Relaxed structures from a DFT study of Cu at the (21-31) twin boundary in hcp Ru

They can include metastable forms and reference structures, such as a clean host or a free molecule. Learned potentials proposed many of the starting structures, and made any amorphous part.

A periodic cell (CuRu167), relaxed in r2SCAN with the first 24 atoms held:
168
Lattice="8.6692 6.1701 0 -6.474 6.1701 0 0 0 24.8674" pbc="T T T"
Ru -2.416 6.273 0.571
Ru 2.632 6.273 0.571
Ru 7.68 6.273 0.571
Ru -1.919 2.56 0.914
Ru 3.129 2.56 0.914
Ru 1.702 8.73 0.914
Ru -0.534 4.715 1.592
Ru 4.514 4.715 1.592
Ru 3.087 10.885 1.592
Ru 0.551 2.303 1.689
Ru -0.875 8.473 1.689
Ru 4.173 8.473 1.689
Ru -2.361 2.955 23.524
Ru 2.687 2.955 23.524
Ru -3.431 5.287 23.465
Ru 1.617 5.287 23.465
Ru 6.665 5.287 23.465
Ru 1.261 9.125 23.524
Ru 0.234 3.251 24.295
Ru -1.192 9.421 24.295
Ru 3.856 9.421 24.295
Ru -5.105 6.892 24.648
Ru -0.057 6.892 24.648
Ru 4.99 6.892 24.648
Ru -3.015 4.41 2.405
Ru 2.031 4.41 2.404
Ru 0.607 10.582 2.405
Ru -4.114 6.795 2.516
Ru 0.934 6.792 2.516
Ru 5.98 6.793 2.515
Ru -0.16 0.36 3.262
Ru -1.584 6.53 3.26
Ru 3.464 6.531 3.266
Ru -1.24 2.756 3.483
Ru 3.805 2.755 3.48
Ru 2.378 8.925 3.482
Ru 1.281 2.465 4.18
Ru -0.152 8.633 4.165
Ru 4.898 8.632 4.162
Ru -4.861 4.865 4.261
Ru 0.189 4.867 4.262
Ru 5.234 4.864 4.261
Ru -2.339 4.577 5.001
Ru 2.715 4.574 4.999
Ru 1.284 10.747 4.997
Ru -3.402 6.972 5.141
Ru 1.638 6.977 5.145
Ru 6.689 6.971 5.138
Ru 0.547 0.513 5.864
Ru -0.879 6.678 5.864
Ru 4.164 6.666 5.875
Ru -0.532 2.932 6.027
Ru -1.959 9.101 6.031
Ru 3.092 9.102 6.026
Ru 1.998 2.618 6.735
Ru 0.572 8.792 6.738
Ru 5.623 8.791 6.736
Ru -4.129 5.042 6.884
Ru 0.918 5.033 6.886
Ru 5.973 5.037 6.887
Ru -1.606 4.754 7.63
Ru 3.438 4.761 7.629
Ru 2.028 10.943 7.643
Ru -2.64 7.137 7.771
Ru 2.387 7.151 7.765
Ru 7.431 7.152 7.761
Ru 4.903 6.849 8.48
Ru -5.203 6.851 8.477
Ru -0.146 6.855 8.48
Ru 0.178 3.122 8.618
Ru -1.214 9.25 8.592
Ru 3.821 9.275 8.602
Cu 2.754 2.807 9.245
Ru -2.303 2.807 9.284
Ru 1.325 8.976 9.28
Ru -3.441 5.195 9.54
Ru 6.656 5.185 9.532
Ru 1.605 5.188 9.554
Ru -0.919 4.901 10.274
Ru 4.136 4.912 10.275
Ru -1.941 7.28 10.346
Ru 2.698 11.069 10.274
Ru -0.54 1.112 10.359
Ru 3.083 7.299 10.367
Ru 5.617 7.048 11.023
Ru -4.46 7.103 11.022
Ru 0.582 7.054 11.031
Ru 0.965 3.213 11.082
Ru -0.484 9.392 11.082
Ru 4.568 9.395 11.089
Ru 3.39 2.945 11.806
Ru -1.644 2.922 11.855
Ru 1.96 9.099 11.862
Ru -2.802 5.457 12.217
Ru 2.254 5.459 12.214
Ru 7.298 5.46 12.214
Ru -5.475 6.066 12.981
Ru -0.44 6.074 13.002
Ru 4.614 6.06 13.012
Ru 0.477 3.632 13.339
Ru -0.918 9.775 13.343
Ru 4.12 9.783 13.348
Ru -0.885 1.459 14.016
Ru -2.317 7.627 14.019
Ru 2.735 7.631 14.027
Ru -1.988 3.868 14.118
Ru 3.072 3.857 14.096
Ru 1.648 10.043 14.12
Ru 1.59 1.764 14.826
Ru 0.167 7.932 14.834
Ru 5.215 7.93 14.835
Ru 1.264 5.549 14.938
Ru -3.788 5.554 14.942
Ru 6.314 5.551 14.946
Ru -1.269 5.815 15.689
Ru 3.779 5.808 15.687
Ru 2.356 11.984 15.691
Ru -0.181 3.417 15.904
Ru -1.611 9.587 15.902
Ru 3.441 9.588 15.911
Ru -2.701 3.713 16.594
Ru 2.345 3.713 16.587
Ru 0.919 9.882 16.592
Ru -3.038 7.478 16.687
Ru 2.011 7.477 16.689
Ru 7.059 7.478 16.69
Ru 0.913 1.599 17.424
Ru -0.514 7.77 17.424
Ru 4.535 7.766 17.425
Ru -4.497 5.373 17.572
Ru 0.551 5.371 17.568
Ru 5.598 5.371 17.569
Ru -1.971 5.662 18.289
Ru 3.076 5.661 18.288
Ru 1.65 11.832 18.289
Ru -0.893 3.242 18.456
Ru 4.154 3.242 18.453
Ru 2.729 9.411 18.454
Ru -3.425 3.553 19.167
Ru 1.624 3.554 19.164
Ru 0.197 9.724 19.166
Ru -3.767 7.306 19.314
Ru 1.28 7.306 19.314
Ru 6.328 7.305 19.314
Ru 0.182 1.42 20.065
Ru -1.245 7.59 20.066
Ru 3.802 7.59 20.066
Ru -5.239 5.198 20.193
Ru -0.191 5.198 20.192
Ru 4.857 5.197 20.193
Ru -2.706 5.492 20.911
Ru 2.341 5.492 20.911
Ru 7.389 5.492 20.911
Ru -1.618 3.075 21.03
Ru 3.429 3.075 21.03
Ru 2.003 9.245 21.032
Ru 0.881 3.371 21.715
Ru -0.546 9.541 21.716
Ru 4.502 9.541 21.716
Ru -4.458 7.162 21.967
Ru 0.589 7.161 21.967
Ru 5.638 7.161 21.967
Ru -0.5 1.277 22.696
Ru -1.926 7.447 22.696
Ru 3.121 7.447 22.696
Ru -0.889 5.06 22.794
Ru 4.159 5.06 22.795
Ru 2.733 11.231 22.795

A periodic cell (CuRu167), relaxed in r2SCAN with the first 24 atoms held:
168
Lattice="8.6692 6.1701 0 -6.474 6.1701 0 0 0 24.8674" pbc="T T T"
Ru -2.416 6.273 0.571
Ru 2.632 6.273 0.571
Ru 7.68 6.273 0.571
Ru -1.919 2.56 0.914
Ru 3.129 2.56 0.914
Ru 1.702 8.73 0.914
Ru -0.534 4.715 1.592
Ru 4.514 4.715 1.592
Ru 3.087 10.885 1.592
Ru 0.551 2.303 1.689
Ru -0.875 8.473 1.689
Ru 4.173 8.473 1.689
Ru -2.361 2.955 23.524
Ru 2.687 2.955 23.524
Ru -3.431 5.287 23.465
Ru 1.617 5.287 23.465
Ru 6.665 5.287 23.465
Ru 1.261 9.125 23.524
Ru 0.234 3.251 24.295
Ru -1.192 9.421 24.295
Ru 3.856 9.421 24.295
Ru -5.105 6.892 24.648
Ru -0.057 6.892 24.648
Ru 4.99 6.892 24.648
Ru -3.017 4.413 2.404
Ru 2.03 4.412 2.403
Ru 0.604 10.582 2.404
Ru -4.117 6.794 2.514
Ru 0.931 6.794 2.513
Ru 5.979 6.794 2.514
Ru -0.161 0.363 3.264
Ru -1.588 6.533 3.263
Ru 3.46 6.532 3.263
Ru -1.246 2.758 3.478
Ru 3.803 2.759 3.479
Ru 2.376 8.928 3.479
Ru 1.274 2.464 4.162
Ru -0.153 8.636 4.163
Ru 4.895 8.636 4.163
Ru -4.865 4.869 4.26
Ru 0.183 4.87 4.26
Ru 5.231 4.87 4.261
Ru -2.343 4.58 4.995
Ru 2.705 4.581 4.996
Ru 1.279 10.75 4.998
Ru -3.407 6.976 5.14
Ru 1.64 6.978 5.141
Ru 6.688 6.977 5.14
Ru 0.54 0.517 5.859
Ru -0.886 6.686 5.86
Ru 4.161 6.688 5.861
Ru -0.536 2.938 6.024
Ru -1.962 9.107 6.024
Ru 3.085 9.108 6.024
Ru 1.994 2.626 6.736
Ru 0.567 8.798 6.737
Ru 5.615 8.797 6.737
Ru -4.138 5.046 6.887
Ru 0.908 5.045 6.885
Ru 5.958 5.045 6.885
Ru -1.611 4.762 7.639
Ru 3.433 4.763 7.633
Ru 2.008 10.931 7.634
Ru -2.668 7.156 7.764
Ru 2.378 7.156 7.763
Ru 7.427 7.154 7.762
Ru -5.2 6.861 8.482
Ru -0.154 6.859 8.487
Ru 4.896 6.863 8.482
Ru 0.182 3.105 8.596
Ru -1.244 9.28 8.601
Ru 3.804 9.279 8.599
Ru -2.317 2.809 9.284
Ru 2.726 2.819 9.285
Ru 1.306 8.975 9.3
Ru -3.446 5.196 9.536
Ru 1.597 5.195 9.531
Ru 6.647 5.194 9.536
Ru -0.929 4.922 10.262
Ru 4.108 4.916 10.268
Ru 2.688 11.077 10.267
Ru -0.546 1.125 10.362
Ru -1.971 7.299 10.357
Ru 3.076 7.298 10.364
Ru -4.482 7.073 11.034
Ru 0.562 7.067 11.03
Ru 5.617 7.072 11.034
Ru 0.925 3.244 11.085
Ru -0.506 9.406 11.085
Ru 4.551 9.409 11.088
Ru -1.659 2.942 11.865
Ru 3.376 2.934 11.861
Ru 1.947 9.092 11.872
Ru -2.803 5.474 12.224
Ru 2.241 5.479 12.194
Ru 7.291 5.46 12.217
Ru -5.483 6.05 13.002
Ru 4.614 6.058 13.009
Cu -0.446 5.946 13.077
Ru 4.139 9.761 13.35
Ru 0.574 3.517 13.38
Ru -0.913 9.768 13.356
Ru -0.888 1.441 14.031
Ru -2.318 7.612 13.986
Ru 2.726 7.62 14.03
Ru -1.948 3.864 14.116
Ru 3.098 3.87 14.116
Ru 1.664 10.037 14.121
Ru 1.606 1.734 14.838
Ru 0.164 7.921 14.844
Ru 5.222 7.925 14.841
Ru -3.768 5.535 14.942
Ru 1.292 5.51 14.943
Ru 6.315 5.542 14.949
Ru -1.251 5.802 15.7
Ru 3.789 5.813 15.697
Ru 2.369 11.974 15.697
Ru -0.172 3.409 15.922
Ru -1.605 9.59 15.921
Ru 3.45 9.582 15.915
Ru -2.694 3.701 16.596
Ru 2.353 3.71 16.596
Ru 0.921 9.857 16.583
Ru -3.03 7.475 16.689
Ru 2.023 7.47 16.701
Ru 7.067 7.468 16.695
Ru 0.921 1.591 17.434
Ru -0.499 7.759 17.426
Ru 4.542 7.761 17.432
Ru -4.488 5.365 17.573
Ru 0.562 5.365 17.577
Ru 5.608 5.362 17.571
Ru -1.962 5.658 18.279
Ru 3.082 5.657 18.295
Ru 1.656 11.825 18.293
Ru -0.886 3.235 18.459
Ru 4.161 3.236 18.459
Ru 2.732 9.406 18.454
Ru -3.419 3.549 19.17
Ru 1.63 3.547 19.168
Ru 0.203 9.717 19.171
Ru -3.758 7.299 19.314
Ru 1.286 7.301 19.321
Ru 6.335 7.3 19.32
Ru 0.186 1.415 20.069
Ru -1.24 7.586 20.068
Ru 3.808 7.586 20.069
Ru -5.234 5.194 20.194
Ru -0.188 5.192 20.193
Ru 4.863 5.193 20.197
Ru -2.703 5.488 20.915
Ru 2.346 5.488 20.914
Ru 7.394 5.488 20.912
Ru -1.615 3.073 21.034
Ru 3.433 3.071 21.034
Ru 2.007 9.242 21.033
Ru 0.883 3.368 21.719
Ru -0.543 9.538 21.718
Ru 4.505 9.54 21.717
Ru -4.456 7.16 21.97
Ru 0.592 7.159 21.97
Ru 5.639 7.159 21.968
Ru -0.498 1.276 22.697
Ru -1.925 7.445 22.698
Ru 3.123 7.445 22.699
Ru -0.887 5.059 22.796
Ru 4.161 5.059 22.796
Ru 2.734 11.229 22.796

A slab (CuRu167, net moment 8.5 μB), relaxed in r2SCAN with the first 24 atoms held:
168
Lattice="8.6692 6.1701 0 -6.474 6.1701 0 0 0 36.56" pbc="T T F"
Ru -3.426 5.297 16.71
Ru 1.621 5.297 16.71
Ru 6.669 5.297 16.71
Ru -2.357 2.965 16.772
Ru 2.691 2.965 16.772
Ru 1.265 9.135 16.772
Ru 0.242 3.263 17.549
Ru -1.184 9.433 17.549
Ru 3.864 9.433 17.549
Ru -5.107 6.9 17.895
Ru -0.059 6.9 17.895
Ru 4.989 6.9 17.895
Ru -2.416 6.271 18.692
Ru 2.632 6.271 18.692
Ru 7.679 6.271 18.692
Ru -1.924 2.556 19.03
Ru 3.123 2.556 19.03
Ru 1.697 8.726 19.03
Ru -0.541 4.71 19.712
Ru 4.506 4.71 19.712
Ru 3.08 10.88 19.712
Ru 0.541 2.297 19.809
Ru -0.885 8.467 19.809
Ru 4.162 8.467 19.809
Ru -5.608 5.982 6.496
Ru -0.561 5.982 6.496
Ru 4.487 5.982 6.496
Ru 0.574 3.577 6.623
Ru -0.852 9.747 6.623
Ru 4.196 9.747 6.623
Ru -1.93 3.942 7.255
Ru 3.118 3.942 7.255
Ru 1.691 10.112 7.256
Ru -0.892 1.532 7.42
Ru -2.318 7.702 7.42
Ru 2.729 7.702 7.42
Ru 1.645 1.753 8.11
Ru 0.219 7.923 8.11
Ru 5.266 7.923 8.11
Ru -3.786 5.566 8.198
Ru 1.262 5.566 8.198
Ru 6.309 5.566 8.198
Ru -1.264 5.819 8.943
Ru 3.784 5.819 8.943
Ru 2.358 11.989 8.943
Ru -0.166 3.412 9.081
Ru -1.592 9.582 9.081
Ru 3.456 9.582 9.081
Ru -2.701 3.725 9.814
Ru 2.346 3.725 9.814
Ru 0.92 9.895 9.814
Ru -3.041 7.487 9.978
Ru 2.007 7.487 9.978
Ru 7.055 7.487 9.978
Ru 0.908 1.617 10.702
Ru -0.518 7.787 10.702
Ru 4.53 7.787 10.702
Ru -4.492 5.387 10.828
Ru 0.556 5.386 10.828
Ru 5.603 5.387 10.828
Ru -1.967 5.672 11.558
Ru 3.08 5.672 11.558
Ru 1.654 11.842 11.558
Ru -0.89 3.261 11.707
Ru 4.157 3.261 11.707
Ru 2.731 9.431 11.707
Ru -3.42 3.569 12.402
Ru 1.628 3.569 12.402
Ru 0.202 9.739 12.402
Ru -3.765 7.317 12.571
Ru 1.282 7.317 12.571
Ru 6.33 7.317 12.571
Ru 0.184 1.43 13.315
Ru -1.243 7.6 13.315
Ru 3.805 7.6 13.315
Ru -5.233 5.206 13.444
Ru -0.185 5.206 13.444
Ru 4.863 5.206 13.444
Ru -2.701 5.505 14.168
Ru 2.347 5.505 14.167
Ru 7.395 5.505 14.167
Ru -1.618 3.085 14.281
Ru 3.43 3.085 14.281
Ru 2.004 9.255 14.281
Ru 0.881 3.383 14.972
Ru -0.545 9.553 14.972
Ru 4.503 9.553 14.971
Ru -4.457 7.173 15.224
Ru 0.591 7.174 15.223
Ru 5.639 7.173 15.223
Ru -0.496 1.285 15.956
Ru -0.884 5.07 16.048
Ru 4.163 5.07 16.049
Ru -1.922 7.455 15.956
Ru 3.125 7.455 15.956
Ru 2.737 11.24 16.049
Ru -3.024 4.407 20.518
Ru 2.024 4.406 20.521
Ru 0.597 10.576 20.519
Ru -4.125 6.787 20.628
Ru 0.923 6.786 20.631
Ru 5.971 6.785 20.627
Ru -0.17 0.355 21.377
Ru -1.595 6.525 21.378
Ru 3.453 6.525 21.377
Ru -1.253 2.749 21.594
Ru 3.794 2.748 21.593
Ru 2.368 8.918 21.594
Ru 1.265 2.455 22.278
Ru -0.16 8.624 22.279
Ru 4.887 8.623 22.277
Ru -4.869 4.86 22.372
Ru 0.177 4.859 22.37
Ru 5.226 4.862 22.369
Ru -2.345 4.566 23.112
Ru 2.699 4.566 23.114
Ru 1.276 10.736 23.11
Ru -3.41 6.968 23.259
Ru 1.637 6.968 23.261
Ru 6.686 6.969 23.262
Ru 0.54 0.504 23.98
Ru -0.884 6.671 23.983
Ru 4.159 6.674 23.98
Ru 3.083 9.097 24.149
Ru -0.54 2.928 24.151
Ru -1.964 9.094 24.151
Ru 1.989 2.623 24.858
Ru 0.566 8.791 24.859
Ru 5.609 8.795 24.861
Ru -4.139 5.03 24.991
Ru 0.918 5.034 25.02
Ru 5.959 5.031 24.991
Ru -1.617 4.743 25.732
Ru 3.44 4.74 25.733
Ru 2.012 10.908 25.732
Ru -2.684 7.145 25.861
Ru 2.372 7.14 25.877
Ru 7.411 7.142 25.862
Ru -5.203 6.844 26.58
Ru 4.894 6.845 26.575
Ru -0.167 6.855 26.596
Ru 0.178 3.084 26.748
Ru -1.249 9.255 26.747
Ru 3.795 9.245 26.755
Ru -2.338 2.773 27.478
Ru 2.711 2.779 27.464
Ru 1.283 8.944 27.483
Ru -3.428 5.176 27.614
Ru 1.605 5.173 27.586
Ru 6.665 5.183 27.607
Ru 4.164 4.905 28.346
Ru -0.898 4.923 28.355
Ru 2.71 11.098 28.357
Ru -0.51 1.129 28.458
Ru -1.964 7.287 28.451
Ru 3.108 7.275 28.453
Ru -4.475 7.041 29.141
Ru 0.543 7.074 29.133
Ru 5.611 7.059 29.134
Ru 0.926 3.244 29.294
Ru -0.488 9.484 29.304
Ru 4.571 9.464 29.3
Ru -1.617 2.93 29.945
Ru 3.447 2.928 29.921
Ru 2.021 9.116 29.928
Cu 2.288 5.349 30.046
Ru -2.719 5.345 30.066
Ru 7.361 5.351 30.067

A slab (CuRu168, net moment 9.2 μB), relaxed in r2SCAN with the first 24 atoms held:
169
Lattice="8.6692 6.1701 0 -6.474 6.1701 0 0 0 36.56" pbc="T T F"
Ru -3.426 5.297 16.71
Ru 1.621 5.297 16.71
Ru 6.669 5.297 16.71
Ru -2.357 2.965 16.772
Ru 2.691 2.965 16.772
Ru 1.265 9.135 16.772
Ru 0.242 3.263 17.549
Ru -1.184 9.433 17.549
Ru 3.864 9.433 17.549
Ru -5.107 6.9 17.895
Ru -0.059 6.9 17.895
Ru 4.989 6.9 17.895
Ru -2.416 6.271 18.692
Ru 2.632 6.271 18.692
Ru 7.679 6.271 18.692
Ru -1.924 2.556 19.03
Ru 3.123 2.556 19.03
Ru 1.697 8.726 19.03
Ru -0.541 4.71 19.712
Ru 4.506 4.71 19.712
Ru 3.08 10.88 19.712
Ru 0.541 2.297 19.809
Ru -0.885 8.467 19.809
Ru 4.162 8.467 19.809
Cu 1.968 5.723 5.839
Ru -5.608 5.986 6.491
Ru -0.555 5.982 6.487
Ru 4.497 6 6.465
Ru 0.57 3.602 6.605
Ru -0.853 9.751 6.621
Ru 4.199 9.754 6.622
Ru 3.104 3.902 7.239
Ru -1.929 3.939 7.254
Ru 1.696 10.109 7.257
Ru -0.889 1.531 7.418
Ru -2.312 7.693 7.419
Ru 2.726 7.7 7.39
Ru 1.645 1.76 8.1
Ru 0.214 7.929 8.115
Ru 5.262 7.916 8.101
Ru -3.783 5.567 8.199
Ru 6.325 5.561 8.21
Ru 1.24 5.567 8.257
Ru 3.791 5.817 8.929
Ru 2.36 11.989 8.942
Ru -1.274 5.82 8.952
Ru -0.166 3.414 9.083
Ru -1.588 9.583 9.085
Ru 3.461 9.587 9.089
Ru -2.7 3.727 9.815
Ru 2.354 3.724 9.817
Ru 0.927 9.892 9.816
Ru -3.042 7.489 9.978
Ru 2.012 7.491 9.974
Ru 7.055 7.486 9.975
Ru 0.909 1.617 10.698
Ru -0.519 7.789 10.697
Ru 4.53 7.784 10.697
Ru -4.491 5.386 10.827
Ru 0.557 5.382 10.826
Ru 5.603 5.385 10.823
Ru -1.966 5.671 11.559
Ru 3.083 5.671 11.554
Ru 1.655 11.843 11.558
Ru -0.889 3.261 11.706
Ru 4.157 3.261 11.707
Ru 2.734 9.431 11.709
Ru -3.418 3.568 12.401
Ru 1.627 3.569 12.405
Ru 0.204 9.739 12.402
Ru -3.766 7.316 12.572
Ru 1.284 7.316 12.57
Ru 6.33 7.316 12.57
Ru 0.183 1.429 13.315
Ru -1.242 7.6 13.316
Ru 3.807 7.599 13.315
Ru -5.232 5.206 13.443
Ru 4.863 5.206 13.443
Ru -0.186 5.207 13.452
Ru -2.701 5.504 14.167
Ru 2.347 5.505 14.168
Ru 7.394 5.505 14.167
Ru -1.617 3.085 14.28
Ru 3.431 3.085 14.281
Ru 2.005 9.254 14.281
Ru 0.882 3.382 14.971
Ru -0.544 9.553 14.971
Ru 4.503 9.552 14.971
Ru -4.456 7.173 15.222
Ru 0.592 7.173 15.222
Ru 5.639 7.173 15.223
Ru -0.496 1.285 15.955
Ru -0.885 5.069 16.049
Ru 4.163 5.07 16.048
Ru -1.922 7.455 15.955
Ru 3.126 7.455 15.955
Ru 2.737 11.24 16.049
Ru -3.024 4.407 20.518
Ru 2.024 4.407 20.518
Ru 0.597 10.577 20.518
Ru -4.125 6.786 20.627
Ru 0.923 6.786 20.627
Ru 5.97 6.786 20.627
Ru -0.169 0.356 21.377
Ru -1.595 6.525 21.377
Ru 3.452 6.526 21.377
Ru -1.253 2.749 21.593
Ru 3.794 2.749 21.593
Ru 2.368 8.919 21.593
Ru 1.266 2.454 22.278
Ru -0.16 8.624 22.278
Ru 4.888 8.624 22.278
Ru -4.869 4.862 22.37
Ru 0.179 4.862 22.37
Ru 5.226 4.862 22.37
Ru -2.346 4.566 23.111
Ru 2.702 4.566 23.111
Ru 1.276 10.736 23.111
Ru -3.411 6.968 23.261
Ru 1.637 6.968 23.261
Ru 6.685 6.968 23.261
Ru 0.539 0.504 23.982
Ru -0.888 6.674 23.982
Ru 4.16 6.674 23.982
Ru -0.538 2.925 24.152
Ru -1.965 9.095 24.152
Ru 3.083 9.095 24.152
Ru 1.99 2.623 24.86
Ru 0.563 8.793 24.86
Ru 5.611 8.793 24.86
Ru -4.138 5.031 24.991
Ru 0.91 5.031 24.992
Ru 5.958 5.031 24.992
Ru -1.613 4.742 25.731
Ru 3.435 4.742 25.731
Ru 2.008 10.912 25.731
Ru -2.683 7.146 25.862
Ru 2.365 7.146 25.862
Ru 7.413 7.146 25.862
Ru -5.206 6.845 26.582
Ru -0.158 6.845 26.582
Ru 4.89 6.845 26.582
Ru 0.179 3.086 26.747
Ru -1.247 9.256 26.747
Ru 3.801 9.256 26.747
Ru -2.333 2.772 27.479
Ru 2.715 2.772 27.479
Ru 1.289 8.942 27.479
Ru -3.43 5.179 27.615
Ru 1.618 5.179 27.615
Ru 6.666 5.179 27.615
Ru -0.52 1.114 28.45
Ru -0.904 4.925 28.359
Ru 4.144 4.925 28.359
Ru -1.946 7.284 28.45
Ru 3.101 7.284 28.45
Ru 2.718 11.095 28.359
Ru -4.483 7.058 29.141
Ru 0.565 7.058 29.141
Ru 5.613 7.058 29.141
Ru 0.951 3.299 29.303
Ru -0.476 9.469 29.302
Ru 4.572 9.469 29.302
Ru -1.595 2.935 29.937
Ru 3.453 2.935 29.937
Ru 2.026 9.105 29.937
Ru -2.725 5.342 30.063
Ru 2.322 5.341 30.063
Ru 7.37 5.341 30.063

A slab (CuRu167, net moment 7.7 μB), relaxed in r2SCAN with the first 24 atoms held:
168
Lattice="8.6692 6.1701 0 -6.474 6.1701 0 0 0 36.56" pbc="T T F"
Ru -3.426 5.297 16.71
Ru 1.621 5.297 16.71
Ru 6.669 5.297 16.71
Ru -2.357 2.965 16.772
Ru 2.691 2.965 16.772
Ru 1.265 9.135 16.772
Ru 0.242 3.263 17.549
Ru -1.184 9.433 17.549
Ru 3.864 9.433 17.549
Ru -5.107 6.9 17.895
Ru -0.059 6.9 17.895
Ru 4.989 6.9 17.895
Ru -2.416 6.271 18.692
Ru 2.632 6.271 18.692
Ru 7.679 6.271 18.692
Ru -1.924 2.556 19.03
Ru 3.123 2.556 19.03
Ru 1.697 8.726 19.03
Ru -0.541 4.71 19.712
Ru 4.506 4.71 19.712
Ru 3.08 10.88 19.712
Ru 0.541 2.297 19.809
Ru -0.885 8.467 19.809
Ru 4.162 8.467 19.809
Ru -0.626 5.948 6.512
Ru -5.616 5.989 6.505
Ru 4.499 5.979 6.495
Cu 0.599 3.567 6.641
Ru -0.832 9.742 6.623
Ru 4.201 9.754 6.63
Ru -1.905 3.988 7.241
Ru 3.155 3.918 7.288
Ru 1.694 10.11 7.256
Ru -0.911 1.536 7.436
Ru -2.313 7.691 7.428
Ru 2.736 7.699 7.41
Ru 1.666 1.766 8.093
Ru 0.229 7.919 8.112
Ru 5.253 7.922 8.113
Ru -3.781 5.566 8.203
Ru 1.252 5.56 8.217
Ru 6.322 5.576 8.196
Ru 3.788 5.815 8.936
Ru -1.263 5.825 8.973
Ru 2.357 11.982 8.95
Ru -0.172 3.428 9.12
Ru -1.59 9.585 9.084
Ru 3.456 9.578 9.083
Ru -2.711 3.723 9.812
Ru 2.34 3.731 9.817
Ru 0.921 9.892 9.815
Ru -3.045 7.49 9.984
Ru 2.006 7.476 9.967
Ru 7.053 7.481 9.971
Ru 0.911 1.612 10.693
Ru -0.521 7.786 10.701
Ru 4.528 7.785 10.707
Ru -4.492 5.387 10.828
Ru 0.563 5.385 10.835
Ru 5.603 5.385 10.832
Ru -1.969 5.673 11.563
Ru 3.081 5.67 11.56
Ru 1.655 11.842 11.561
Ru -0.885 3.258 11.681
Ru 4.158 3.263 11.707
Ru 2.73 9.431 11.708
Ru -3.414 3.567 12.399
Ru 1.632 3.565 12.405
Ru 0.202 9.738 12.402
Ru -3.767 7.315 12.572
Ru 1.285 7.32 12.573
Ru 6.329 7.315 12.574
Ru 0.183 1.433 13.312
Ru -1.243 7.599 13.315
Ru 3.804 7.599 13.315
Ru -5.232 5.205 13.445
Ru -0.186 5.204 13.446
Ru 4.864 5.206 13.444
Ru -2.7 5.503 14.169
Ru 2.348 5.504 14.167
Ru 7.396 5.504 14.169
Ru -1.617 3.085 14.281
Ru 3.431 3.084 14.283
Ru 2.004 9.253 14.28
Ru 0.881 3.382 14.971
Ru -0.544 9.553 14.972
Ru 4.503 9.552 14.972
Ru -4.456 7.173 15.225
Ru 0.591 7.172 15.222
Ru 5.639 7.174 15.22
Ru -0.497 1.285 15.953
Ru -0.885 5.069 16.049
Ru 4.163 5.069 16.049
Ru -1.923 7.455 15.957
Ru 3.125 7.454 15.958
Ru 2.738 11.24 16.05
Ru -3.024 4.407 20.518
Ru 2.024 4.407 20.519
Ru 0.597 10.577 20.518
Ru -4.125 6.786 20.627
Ru 0.923 6.786 20.627
Ru 5.971 6.786 20.627
Ru -0.169 0.356 21.377
Ru -1.595 6.526 21.377
Ru 3.452 6.526 21.377
Ru -1.253 2.749 21.593
Ru 3.794 2.749 21.593
Ru 2.368 8.919 21.593
Ru 1.266 2.454 22.278
Ru -0.16 8.624 22.278
Ru 4.888 8.624 22.278
Ru -4.869 4.862 22.37
Ru 0.179 4.862 22.37
Ru 5.226 4.862 22.37
Ru -2.346 4.566 23.111
Ru 2.702 4.566 23.111
Ru 1.276 10.736 23.111
Ru -3.411 6.968 23.261
Ru 1.637 6.968 23.261
Ru 6.684 6.968 23.261
Ru 0.539 0.504 23.982
Ru -0.888 6.674 23.982
Ru 4.16 6.674 23.982
Ru -0.538 2.925 24.152
Ru -1.965 9.095 24.152
Ru 3.083 9.095 24.152
Ru 1.99 2.623 24.86
Ru 0.563 8.793 24.86
Ru 5.611 8.793 24.86
Ru -4.138 5.031 24.992
Ru 0.91 5.031 24.992
Ru 5.958 5.031 24.991
Ru -1.613 4.742 25.731
Ru 3.435 4.742 25.731
Ru 2.008 10.912 25.731
Ru -2.683 7.146 25.862
Ru 2.365 7.146 25.862
Ru 7.413 7.146 25.862
Ru -5.206 6.845 26.582
Ru -0.158 6.845 26.582
Ru 4.89 6.845 26.582
Ru 0.179 3.086 26.747
Ru -1.247 9.256 26.747
Ru 3.801 9.256 26.747
Ru -2.333 2.772 27.479
Ru 2.715 2.772 27.479
Ru 1.289 8.942 27.479
Ru -3.43 5.179 27.615
Ru 1.618 5.179 27.615
Ru 6.666 5.179 27.615
Ru -0.52 1.114 28.45
Ru -0.904 4.925 28.359
Ru 4.144 4.925 28.359
Ru -1.946 7.284 28.45
Ru 3.101 7.284 28.45
Ru 2.718 11.095 28.359
Ru -4.483 7.058 29.141
Ru 0.565 7.058 29.141
Ru 5.612 7.058 29.141
Ru 0.951 3.299 29.302
Ru -0.476 9.469 29.302
Ru 4.572 9.469 29.302
Ru -1.595 2.935 29.937
Ru 3.453 2.935 29.937
Ru 2.026 9.105 29.937
Ru -2.725 5.342 30.063
Ru 2.322 5.341 30.063
Ru 7.37 5.342 30.063
